Relaxed structures from a DFT study of interstitial H near the interface of pseudomorphic Si0.75Ge0.25 on Si(001)

They can include metastable forms and reference structures, such as a clean host or a free molecule. Learned potentials proposed many of the starting structures, and made any amorphous part.

A periodic cell (Ge30HSi210, net moment 1 μB), relaxed in r2SCAN:
241
Lattice="12.174 0 0 0 12.174 0 0 0 32.9198" pbc="T T T"
Si 7.913 0.608 0.686
Si 11.56 1.863 0.69
Si 3.035 3.044 0.703
Si 6.678 4.297 0.685
Ge 10.328 5.494 0.694
Si 1.827 6.699 0.701
Si 5.472 7.95 0.69
Ge 9.119 9.147 0.711
Ge 0.629 10.318 0.688
Si 4.27 11.575 0.71
Si 2.403 4.864 2.05
Si 6.118 6.137 2.03
Ge 0.011 0.034 2.086
Si 3.657 1.226 2.072
Ge 7.307 2.452 2.082
Si 10.941 3.653 2.078
Si 9.748 7.32 2.114
Si 1.23 8.49 2.108
Si 4.858 9.753 2.086
Si 8.473 10.989 2.087
Si 0.569 4.311 3.418
Ge 4.256 5.543 3.4
Si 7.912 6.718 3.436
Si 1.869 0.619 3.46
Si 5.463 1.797 3.456
Si 9.159 3.037 3.476
Si 11.576 7.909 3.472
Si 3.04 9.152 3.464
Si 6.673 10.36 3.462
Ge 10.308 11.577 3.497
Si 6.097 0.011 4.842
Ge 1.14 2.458 4.8
Ge 4.909 3.679 4.815
Si 3.613 7.335 4.837
Si 7.299 8.52 4.793
Si 10.97 9.72 4.831
Si 2.459 10.985 4.826
Si 9.724 1.25 4.895
Ge 8.528 4.883 4.855
Si 12.17 6.093 4.851
Si 2.919 3.372 6.038
Si 7.899 0.631 6.23
Si 1.807 6.736 6.216
Ge 5.493 7.857 6.203
Ge 9.138 9.08 6.208
Ge 0.613 10.386 6.225
Si 4.289 11.544 6.191
Si 11.532 1.839 6.281
Si 6.71 4.245 6.274
Si 10.379 5.473 6.252
H 3.298 2.16 6.997
Si 0.002 0.037 7.646
Si 7.312 2.425 7.622
Si 10.953 3.66 7.643
Si 2.402 4.966 7.64
Si 6.091 6.038 7.634
Si 9.724 7.25 7.624
Si 1.2 8.528 7.591
Ge 4.899 9.742 7.615
Ge 8.548 10.969 7.625
Si 3.783 0.874 7.887
Si 9.129 3.023 9.005
Si 0.613 4.257 9.004
Si 4.272 5.433 8.992
Si 7.912 6.64 8.984
Ge 11.558 7.911 9.01
Ge 3.01 9.128 9.011
Si 6.722 10.343 9.014
Si 10.386 11.569 9.033
Si 1.805 0.571 9.061
Si 5.545 1.825 9.053
Si 9.743 1.205 10.38
Si 1.266 2.45 10.368
Si 4.868 3.635 10.395
Si 8.491 4.835 10.364
Si 0.031 6.068 10.391
Ge 3.663 7.252 10.417
Ge 7.323 8.492 10.388
Si 10.959 9.753 10.423
Si 2.376 10.939 10.422
Ge 6.16 12.166 10.431
Ge 10.327 5.496 11.744
Si 7.988 0.611 11.828
Ge 11.601 1.788 11.755
Si 3.053 3.041 11.774
Si 6.694 4.247 11.763
Si 1.813 6.658 11.802
Si 5.504 7.863 11.802
Si 9.146 9.148 11.791
Si 0.602 10.309 11.807
Ge 4.231 11.563 11.782
Si 7.332 2.445 13.14
Si 3.621 1.227 13.163
Ge 10.964 3.648 13.186
Si 2.453 4.852 13.16
Si 6.101 6.052 13.166
Si 9.706 7.323 13.15
Si 1.24 8.496 13.152
Ge 4.888 9.697 13.198
Si 8.552 10.951 13.181
Si 0.018 12.123 13.176
Si 1.835 0.562 14.529
Ge 5.486 1.821 14.535
Si 9.101 3.065 14.547
Si 0.653 4.245 14.533
Si 4.27 5.467 14.534
Si 7.912 6.692 14.534
Ge 11.556 7.924 14.53
Si 10.37 11.543 14.539
Si 3.026 9.091 14.564
Si 6.74 10.346 14.562
Ge 9.725 1.212 15.919
Ge 1.236 2.406 15.926
Si 4.878 3.671 15.928
Si 8.52 4.88 15.916
Ge 0.023 6.055 15.944
Si 3.665 7.282 15.917
Si 7.321 8.512 15.913
Si 10.958 9.757 15.938
Si 2.438 10.93 15.91
Si 6.092 12.143 15.93
Si 7.886 0.588 17.31
Si 11.562 1.82 17.321
Si 3.081 3.045 17.305
Si 6.703 4.267 17.284
Si 10.329 5.456 17.306
Si 1.868 6.691 17.314
Si 5.491 7.909 17.273
Si 9.137 9.122 17.287
Si 0.617 10.347 17.287
Si 4.259 11.547 17.277
Si 3.667 1.204 18.647
Si 7.302 2.434 18.649
Si 6.094 6.089 18.647
Si 4.874 9.728 18.643
Si 10.952 3.644 18.668
Si 2.45 4.86 18.666
Si 9.746 7.298 18.651
Si 1.231 8.522 18.651
Si 8.521 10.941 18.656
Si 0.005 12.164 18.659
Si 1.835 0.607 20.009
Si 5.483 1.821 20.014
Si 9.126 3.034 20.018
Si 0.613 4.259 20.015
Si 4.274 5.477 20.018
Si 7.917 6.696 20.011
Si 11.574 7.908 20.006
Si 3.052 9.13 20.013
Si 6.695 10.338 20.012
Si 10.349 11.556 20.012
Si 9.74 1.209 21.373
Si 1.222 2.432 21.37
Si 4.875 3.648 21.375
Si 8.523 4.867 21.371
Si 0.006 6.086 21.372
Si 3.658 7.304 21.374
Si 7.306 8.517 21.375
Si 10.96 9.732 21.371
Si 2.442 10.957 21.371
Si 6.093 12.169 21.371
Si 7.916 0.603 22.734
Si 11.567 1.824 22.729
Si 3.045 3.045 22.73
Si 6.7 4.259 22.734
Si 10.351 5.478 22.728
Si 1.83 6.697 22.732
Si 5.481 7.912 22.735
Si 9.133 9.128 22.732
Si 0.612 10.348 22.728
Si 4.265 11.567 22.731
Si 0.002 0 24.089
Si 3.654 1.22 24.09
Si 7.308 2.432 24.091
Si 10.959 3.652 24.088
Si 2.436 4.871 24.091
Si 6.089 6.086 24.093
Si 9.742 7.302 24.09
Si 1.219 8.524 24.09
Si 4.872 9.741 24.09
Si 8.525 10.954 24.093
Si 1.827 0.614 25.448
Si 5.48 1.828 25.448
Si 9.133 3.044 25.449
Si 0.609 4.265 25.45
Si 4.261 5.48 25.45
Si 11.566 7.916 25.449
Si 3.044 9.136 25.448
Si 7.916 6.696 25.45
Si 6.697 10.349 25.451
Si 10.35 11.569 25.451
Si 6.086 0.003 26.809
Si 9.742 1.222 26.812
Si 1.219 2.441 26.81
Si 4.87 3.654 26.808
Si 8.521 4.869 26.81
Si -0.001 6.091 26.811
Si 3.651 7.309 26.804
Si 7.307 8.523 26.808
Si 10.958 9.743 26.81
Si 2.436 10.964 26.807
Si 7.911 0.616 28.166
Si 11.568 1.835 28.172
Si 3.046 3.051 28.169
Si 6.693 4.264 28.169
Si 10.345 5.48 28.169
Si 1.827 6.704 28.167
Si 5.477 7.917 28.16
Si 9.13 9.138 28.168
Si 0.611 10.355 28.166
Si 4.259 11.574 28.169
Si 0.005 0.007 29.527
Si 3.652 1.228 29.533
Si 7.299 2.438 29.531
Si 10.956 3.659 29.536
Si 2.436 4.88 29.527
Si 6.075 6.092 29.522
Si 9.733 7.308 29.523
Si 1.22 8.532 29.526
Si 4.872 9.744 29.52
Si 8.523 10.968 29.526
Si 1.827 0.617 30.892
Si 5.474 1.836 30.899
Si 9.124 3.047 30.889
Si 0.614 4.273 30.889
Si 4.255 5.49 30.895
Si 7.896 6.709 30.875
Si 11.562 7.918 30.874
Si 3.053 9.136 30.884
Si 6.692 10.364 30.88
Si 10.351 11.581 30.884
Si 8.485 4.878 32.225
Si 0.016 6.107 32.239
Si 7.278 8.533 32.231
Si 10.953 9.744 32.22
Si 2.472 10.969 32.238
Si 6.086 0.007 32.255
Si 9.741 1.225 32.257
Si 1.217 2.446 32.251
Si 4.856 3.664 32.259
Si 3.649 7.316 32.26

A periodic cell (Ge30HSi210, charge -1), relaxed in r2SCAN:
241
Lattice="12.174 0 0 0 12.174 0 0 0 32.9198" pbc="T T T"
Si 7.926 0.597 0.684
Si 11.57 1.854 0.704
Si 3.04 3.033 0.718
Si 6.686 4.286 0.695
Ge 10.349 5.469 0.724
Si 1.825 6.683 0.708
Si 5.476 7.933 0.704
Ge 9.124 9.138 0.717
Ge 0.63 10.316 0.7
Si 4.266 11.564 0.717
Ge 0.031 0.034 2.107
Si 3.649 1.207 2.083
Ge 7.329 2.438 2.079
Si 10.989 3.635 2.122
Si 2.393 4.851 2.063
Si 6.113 6.119 2.05
Si 9.751 7.311 2.119
Si 1.23 8.479 2.108
Si 4.857 9.74 2.091
Si 8.478 10.982 2.094
Si 5.478 1.787 3.432
Ge 4.246 5.509 3.41
Si 7.918 6.706 3.441
Si 1.86 0.654 3.503
Si 9.175 3.033 3.482
Si 0.625 4.241 3.493
Si 11.579 7.895 3.476
Si 3.037 9.133 3.469
Si 6.672 10.357 3.466
Ge 10.313 11.576 3.502
Si 6.086 0.009 4.844
Ge 4.906 3.638 4.804
Si 0.008 6.073 4.845
Si 3.614 7.314 4.844
Si 7.297 8.516 4.79
Si 10.975 9.712 4.831
Si 2.459 10.979 4.813
Si 9.742 1.253 4.904
Ge 8.539 4.878 4.864
Ge 1.364 2.491 4.978
Si 7.897 0.643 6.221
Si 11.581 1.848 6.247
Si 10.393 5.467 6.248
Si 1.804 6.701 6.22
Ge 5.487 7.875 6.208
Ge 9.135 9.08 6.204
Ge 0.618 10.381 6.227
Si 4.253 11.59 6.197
Si 6.699 4.245 6.252
Si 3.321 3.147 6.503
H 4.618 3.583 7.446
Si 12.156 0.042 7.636
Si 7.289 2.433 7.615
Si 10.948 3.643 7.631
Si 6.072 6.039 7.619
Si 9.72 7.245 7.618
Si 1.204 8.513 7.583
Ge 4.882 9.773 7.601
Ge 8.53 10.973 7.614
Si 3.646 1.149 7.653
Si 2.375 4.934 7.658
Si 1.811 0.607 8.999
Si 5.463 1.845 8.972
Si 9.115 3.023 8.986
Si 0.579 4.274 9.01
Si 4.248 5.441 8.98
Si 7.895 6.646 8.968
Ge 11.552 7.916 9.002
Ge 3.005 9.139 9.007
Si 6.705 10.355 9.007
Si 10.368 11.576 9.02
Si 8.477 4.839 10.348
Ge 6.123 0.034 10.38
Si 9.725 1.212 10.367
Si 1.25 2.454 10.353
Si 4.855 3.64 10.371
Si 0.012 6.08 10.396
Ge 3.667 7.263 10.412
Ge 7.309 8.499 10.376
Si 10.949 9.763 10.409
Si 2.372 10.977 10.384
Ge 11.588 1.796 11.739
Si 6.675 4.253 11.746
Ge 10.305 5.51 11.737
Si 7.952 0.621 11.793
Si 3.042 3.054 11.757
Si 1.808 6.676 11.791
Si 5.493 7.881 11.8
Si 9.132 9.159 11.777
Si 0.602 10.335 11.775
Ge 4.225 11.577 11.759
Si 3.608 1.238 13.143
Si 7.318 2.453 13.122
Si 2.441 4.864 13.146
Si 9.688 7.337 13.143
Si 1.232 8.518 13.13
Ge 10.95 3.657 13.171
Si 6.091 6.062 13.153
Ge 4.878 9.717 13.187
Si 8.53 10.968 13.157
Si 0.006 12.134 13.161
Si 1.825 0.572 14.514
Ge 5.473 1.83 14.52
Si 9.089 3.072 14.534
Si 0.641 4.257 14.518
Si 4.259 5.477 14.522
Si 7.897 6.702 14.527
Ge 11.547 7.942 14.512
Si 10.353 11.553 14.52
Si 3.016 9.104 14.551
Si 6.729 10.361 14.553
Ge 9.715 1.221 15.907
Ge 1.226 2.417 15.913
Si 4.869 3.68 15.916
Si 8.51 4.888 15.905
Ge 0.014 6.069 15.927
Si 3.654 7.292 15.904
Si 7.308 8.524 15.903
Si 10.944 9.769 15.925
Si 2.428 10.941 15.899
Si 6.083 12.156 15.921
Si 7.878 0.597 17.302
Si 11.554 1.828 17.309
Si 3.072 3.052 17.294
Si 6.694 4.274 17.274
Si 10.322 5.465 17.292
Si 1.859 6.699 17.303
Si 5.479 7.917 17.264
Si 9.126 9.13 17.277
Si 0.605 10.356 17.275
Si 4.25 11.555 17.268
Si 3.659 1.212 18.639
Si 7.295 2.442 18.642
Si 6.085 6.096 18.638
Si 9.737 7.305 18.641
Si 1.221 8.53 18.641
Si 4.864 9.736 18.636
Si 8.512 10.948 18.649
Si 10.946 3.652 18.658
Si 2.442 4.868 18.657
Si 12.171 12.172 18.651
Si 1.828 0.612 20.002
Si 5.477 1.826 20.008
Si 9.12 3.04 20.011
Si 0.607 4.264 20.008
Si 4.267 5.482 20.011
Si 7.91 6.7 20.004
Si 11.567 7.913 19.999
Si 3.043 9.135 20.006
Si 6.687 10.342 20.007
Si 10.342 11.56 20.006
Si 6.087 -0.001 21.367
Si 9.734 1.213 21.368
Si 1.216 2.436 21.366
Si 4.87 3.653 21.369
Si 8.517 4.872 21.366
Si 0 6.09 21.367
Si 3.651 7.308 21.368
Si 7.3 8.521 21.37
Si 10.955 9.736 21.366
Si 2.436 10.961 21.366
Si 7.912 0.604 22.73
Si 11.563 1.826 22.725
Si 3.041 3.046 22.727
Si 6.695 4.26 22.73
Si 10.346 5.479 22.725
Si 1.825 6.699 22.728
Si 5.476 7.913 22.731
Si 9.129 9.129 22.728
Si 0.607 10.349 22.725
Si 4.261 11.568 22.728
Si 12.172 0.001 24.088
Si 3.651 1.221 24.088
Si 7.305 2.433 24.089
Si 10.956 3.653 24.087
Si 2.433 4.872 24.089
Si 6.085 6.087 24.091
Si 9.738 7.303 24.089
Si 1.216 8.525 24.089
Si 4.869 9.741 24.089
Si 8.522 10.955 24.092
Si 1.825 0.612 25.449
Si 5.478 1.826 25.449
Si 9.13 3.042 25.449
Si 0.607 4.263 25.449
Si 11.564 7.914 25.45
Si 3.043 9.133 25.448
Si 4.26 5.478 25.45
Si 7.913 6.694 25.45
Si 6.695 10.347 25.451
Si 10.348 11.567 25.452
Si 6.086 0 26.811
Si 9.74 1.22 26.813
Si 1.218 2.439 26.811
Si 4.87 3.652 26.81
Si 8.52 4.866 26.811
Si 12.173 6.088 26.812
Si 3.651 7.306 26.808
Si 7.306 8.521 26.81
Si 10.957 9.74 26.812
Si 2.436 10.96 26.808
Si 7.911 0.611 28.171
Si 11.568 1.83 28.174
Si 3.046 3.046 28.172
Si 6.693 4.258 28.174
Si 10.345 5.475 28.171
Si 1.827 6.698 28.17
Si 5.479 7.91 28.166
Si 9.13 9.134 28.172
Si 0.613 10.349 28.169
Si 4.259 11.568 28.173
Si 0.009 0.002 29.529
Si 3.654 1.221 29.537
Si 7.301 2.432 29.538
Si 10.958 3.654 29.54
Si 2.438 4.873 29.532
Si 6.08 6.085 29.532
Si 9.734 7.302 29.527
Si 1.22 8.524 29.531
Si 4.873 9.736 29.525
Si 8.524 10.963 29.533
Si 1.83 0.61 30.898
Si 5.476 1.828 30.906
Si 9.128 3.04 30.897
Si 0.617 4.264 30.895
Si 4.258 5.48 30.903
Si 7.905 6.697 30.887
Si 11.562 7.91 30.881
Si 3.054 9.124 30.89
Si 6.694 10.354 30.887
Si 10.358 11.574 30.886
Si 8.5 4.868 32.244
Si 0.016 6.098 32.246
Si 7.28 8.522 32.24
Si 10.957 9.738 32.226
Si 2.472 10.957 32.242
Si 9.754 1.218 32.261
Si 1.223 2.437 32.26
Si 4.859 3.654 32.27
Si 3.65 7.305 32.271
Si 6.088 12.171 32.264

A periodic cell (Ge30HSi210, charge -1), relaxed in r2SCAN:
241
Lattice="12.174 0 0 0 12.174 0 0 0 32.9198" pbc="T T T"
Si 7.912 0.6 0.693
Si 11.561 1.853 0.699
Si 3.035 3.033 0.717
Si 6.678 4.287 0.695
Ge 10.34 5.472 0.718
Si 1.827 6.683 0.713
Si 5.466 7.926 0.708
Ge 9.12 9.134 0.714
Ge 0.626 10.31 0.695
Si 4.268 11.569 0.717
Ge 0.011 0.025 2.095
Si 3.657 1.216 2.088
Ge 7.306 2.444 2.09
Si 10.965 3.633 2.112
Si 2.404 4.851 2.07
Si 6.098 6.109 2.059
Si 9.744 7.306 2.119
Si 1.227 8.479 2.11
Si 4.857 9.742 2.087
Si 8.475 10.977 2.088
Ge 4.247 5.495 3.448
Si 7.903 6.711 3.439
Si 1.861 0.61 3.475
Si 5.466 1.798 3.47
Si 9.158 3.03 3.485
Si 0.599 4.274 3.467
Si 11.574 7.889 3.473
Si 3.039 9.14 3.462
Si 6.674 10.351 3.46
Ge 10.304 11.568 3.503
Si 3.611 7.328 4.838
Si 7.292 8.516 4.797
Si 10.969 9.702 4.826
Si 2.467 10.972 4.828
Si 6.092 12.171 4.837
Si 9.719 1.244 4.902
Ge 1.209 2.435 4.876
Ge 4.857 3.622 4.89
Ge 8.519 4.881 4.856
Si 0.002 6.081 4.86
Si 7.883 0.641 6.23
Si 10.37 5.468 6.246
Si 1.829 6.687 6.218
Ge 5.477 7.881 6.212
Ge 9.132 9.083 6.209
Ge 0.613 10.36 6.217
Si 4.268 11.615 6.197
Si 11.533 1.827 6.279
Si 3.02 3.045 6.303
Si 6.7 4.248 6.275
Si 12.152 0.006 7.638
Si 3.649 1.208 7.625
Si 7.295 2.433 7.638
Si 10.929 3.658 7.636
Si 2.416 4.887 7.627
Si 6.073 6.05 7.638
Si 9.72 7.251 7.623
Si 1.208 8.497 7.583
Ge 4.877 9.785 7.602
Ge 8.532 10.977 7.623
Si 1.826 0.556 8.959
Si 5.462 1.848 8.991
Si 9.12 3.022 9.011
Si 0.57 4.319 8.97
Si 4.254 5.431 8.998
Si 7.904 6.646 8.981
Ge 11.552 7.928 9.007
Ge 3.006 9.131 9.006
Si 6.703 10.353 9.007
Si 10.36 11.589 9.034
H 2.833 2.98 9.207
Si 1.557 2.552 10.139
Ge 6.127 0.03 10.383
Si 9.779 1.233 10.397
Si 4.868 3.641 10.399
Si 8.502 4.847 10.364
Si 0.013 6.091 10.391
Ge 3.667 7.259 10.409
Ge 7.316 8.502 10.38
Si 10.951 9.774 10.412
Si 2.37 10.962 10.382
Ge 11.749 1.843 11.638
Si 6.701 4.258 11.75
Si 7.973 0.636 11.78
Si 3.088 3.069 11.83
Ge 10.329 5.502 11.753
Si 1.812 6.669 11.793
Si 5.5 7.873 11.799
Si 9.14 9.161 11.781
Si 0.6 10.347 11.785
Ge 4.218 11.587 11.761
Si 0.001 0 13.133
Si 7.335 2.456 13.126
Ge 10.977 3.615 13.143
Si 9.7 7.335 13.144
Si 1.238 8.521 13.125
Si 3.617 1.234 13.178
Si 2.446 4.874 13.18
Si 6.103 6.059 13.159
Ge 4.88 9.718 13.18
Si 8.536 10.977 13.153
Si 1.815 0.565 14.517
Ge 5.493 1.824 14.53
Si 9.112 3.075 14.526
Si 0.631 4.257 14.522
Si 4.27 5.487 14.535
Si 7.908 6.704 14.53
Ge 11.555 7.944 14.514
Si 3.021 9.107 14.549
Si 6.735 10.36 14.547
Si 10.369 11.561 14.506
Ge 9.725 1.222 15.902
Ge 1.232 2.417 15.912
Si 4.878 3.679 15.918
Si 8.519 4.884 15.902
Ge 0.015 6.07 15.93
Si 3.664 7.301 15.911
Si 7.317 8.527 15.903
Si 10.947 9.776 15.919
Si 2.43 10.941 15.901
Si 6.096 12.151 15.928
Si 7.892 0.595 17.302
Si 11.56 1.827 17.309
Si 3.078 3.052 17.293
Si 6.702 4.276 17.274
Si 10.325 5.467 17.295
Si 1.864 6.702 17.303
Si 5.488 7.924 17.268
Si 9.134 9.132 17.276
Si 0.608 10.355 17.276
Si 4.255 11.555 17.267
Si 3.664 1.213 18.639
Si 7.301 2.442 18.64
Si 6.09 6.097 18.639
Si 9.738 7.306 18.643
Si 1.223 8.53 18.642
Si 4.871 9.74 18.64
Si 10.95 3.652 18.658
Si 2.447 4.868 18.656
Si 8.521 10.949 18.652
Si 0.002 12.172 18.651
Si 1.833 0.612 20.002
Si 5.482 1.827 20.006
Si 9.125 3.04 20.011
Si 0.611 4.264 20.006
Si 4.271 5.483 20.01
Si 7.913 6.701 20.006
Si 11.569 7.912 20
Si 3.046 9.136 20.006
Si 6.693 10.346 20.009
Si 10.349 11.56 20.009
Si 6.091 0.001 21.368
Si 9.738 1.214 21.369
Si 1.219 2.436 21.365
Si 4.873 3.653 21.368
Si 8.519 4.872 21.367
Si 0.002 6.089 21.367
Si 3.653 7.309 21.368
Si 7.302 8.522 21.371
Si 10.958 9.735 21.367
Si 2.439 10.961 21.367
Si 7.915 0.606 22.731
Si 11.566 1.827 22.726
Si 3.044 3.047 22.726
Si 6.697 4.261 22.731
Si 10.348 5.479 22.726
Si 1.827 6.699 22.728
Si 5.477 7.914 22.731
Si 9.131 9.13 22.729
Si 0.61 10.35 22.726
Si 4.263 11.569 22.729
Si -0.001 0.001 24.088
Si 3.652 1.221 24.088
Si 7.306 2.433 24.09
Si 10.957 3.653 24.088
Si 2.434 4.872 24.088
Si 6.086 6.087 24.09
Si 9.739 7.303 24.089
Si 1.217 8.525 24.089
Si 4.87 9.742 24.09
Si 8.523 10.955 24.093
Si 1.825 0.612 25.449
Si 5.478 1.826 25.449
Si 9.131 3.042 25.45
Si 0.608 4.264 25.449
Si 4.26 5.479 25.449
Si 3.043 9.134 25.449
Si 7.914 6.694 25.45
Si 11.565 7.914 25.45
Si 6.695 10.347 25.451
Si 10.349 11.567 25.452
Si 6.084 0 26.811
Si 9.739 1.219 26.815
Si 1.217 2.438 26.811
Si 4.868 3.652 26.809
Si 8.519 4.866 26.811
Si 12.172 6.088 26.812
Si 3.651 7.306 26.807
Si 7.306 8.52 26.811
Si 10.956 9.74 26.812
Si 2.434 10.961 26.81
Si 7.908 0.609 28.172
Si 11.566 1.83 28.175
Si 3.044 3.046 28.172
Si 6.692 4.258 28.172
Si 10.344 5.475 28.172
Si 1.827 6.699 28.17
Si 5.478 7.91 28.166
Si 9.13 9.133 28.173
Si 0.61 10.35 28.171
Si 4.257 11.568 28.174
Si 0.003 0.002 29.532
Si 3.65 1.222 29.537
Si 7.297 2.432 29.535
Si 10.955 3.654 29.541
Si 2.435 4.873 29.531
Si 6.078 6.084 29.53
Si 9.733 7.301 29.529
Si 1.22 8.525 29.531
Si 4.87 9.736 29.525
Si 8.519 10.96 29.535
Si 1.826 0.61 30.898
Si 5.473 1.829 30.904
Si 9.123 3.039 30.895
Si 0.614 4.264 30.895
Si 4.255 5.48 30.901
Si 7.901 6.696 30.887
Si 11.563 7.908 30.881
Si 3.051 9.127 30.892
Si 6.689 10.35 30.891
Si 10.35 11.574 30.889
Si 8.492 4.866 32.241
Si 7.273 8.516 32.245
Si 10.953 9.735 32.223
Si 2.47 10.961 32.245
Si 6.085 -0.001 32.261
Si 9.74 1.219 32.264
Si 1.218 2.438 32.261
Si 4.854 3.654 32.269
Si 0.016 6.096 32.25
Si 3.646 7.305 32.269
